Crystal record: CaMoB4 (P6/mmm)

CaMoB4 was built from CaNbB4 (P6/mmm; itself a constructed crystal) by replacing Nb by Mo.

Method
The geometry is from r2SCAN (our DFT code, 500 eV cutoff) under symmetry constraints. Values from the hybrid HSE06 (our DFT code) follow a separate relaxation.

Computing times, on virtual CPUs of a shared AMD EPYC server
Method | k-points | One run
r2SCAN (our DFT code) | 14×14×5 | 23 s on 1 CPU
r2SCAN-L (VASP) | 14×14×5 | not given
r2SCAN+rVV10 (our DFT code) | 14×14×5 | 13 s on 1 CPU
HSE06 (our DFT code) | 11×11×4 | 28 s on 2 CPUs
One run is the wall time to compute the 6-atom cell from scratch, at fixed geometry with those k-points, plus any analysis of its bands, orbitals and charges, which differs between methods.

The plasma energy is the unscreened one, from the bands' slopes on the Fermi surface, which was sampled on a fine grid of its own, and not on the k-mesh. It is not the plasmon's energy, which is shifted by transitions between bands. Among metals that have been measured, Drude fits to optical data mostly come within 10% of such values for simple and noble metals. They are up to about 40% lower for transition metals and their compounds, and lower still for strongly correlated ones. The mean over directions is a root mean square, and can be far from the value in any one direction: here the values in the basal plane and along c differ by a factor of up to 2.1. The resistivity is only the part that phonons cause in a perfect, ordered crystal, by the Boltzmann equation with harmonic phonons and no thermal expansion. ABINIT's is scaled to our DFT code's PBEsol plasma energy. In tests, half of 74 compounds measured 1.1 to 2 times r2SCAN's value, or 1.2 to 2.1 times PBEsol's, in part from their defects. A quarter measured more, carbides often several times as much, and a few about a third less than was computed. The mean over directions is the inverse of the mean conductivity, and is near a polycrystal's value. HSE06 tends to make a metal's bands too wide and its moments too large, so a GGA is often nearer to measurement.

Structure
The crystal is hexagonal (P6/mmm). Its primitive cell in fractional coordinates:
a, b, c = 3.062, 3.062, 7.407 Å; α, β, γ = 90°, 90°, 120°
B 0.3333 0.6667 0.2779
B 0.6667 0.3333 0.7221
B 0.6667 0.3333 0.2779
B 0.3333 0.6667 0.7221
Ca 0 0 0
Mo 0 0 0.5

Stability
At 0 K, r2SCAN finds no imaginary vibration in a supercell of 300 atoms, though the machine-learned potential SevenNet-0 finds it unstable, with imaginary vibration at the zone centre (down to 252i cm⁻¹).

Properties
Formation energy (eV/atom): r2SCAN gives −0.393, HSE06 gives −0.336
Volume per atom (Å³): r2SCAN gives 10.02, HSE06 gives 9.92
Resistivity from phonons at 300 K (mean over directions), in μΩ cm: r2SCAN gives 15.0
Drude plasma energy (mean over directions), in eV: r2SCAN gives 4.61

It has no band gap in r2SCAN, and the states at the Fermi level are mainly Mo d and B p. It has none in HSE06 either. In ABINIT, PBEsol gives a resistivity from phonons at 300 K (mean over directions) of 12.3 μΩ cm (while in our DFT code it gives 13.9 μΩ cm).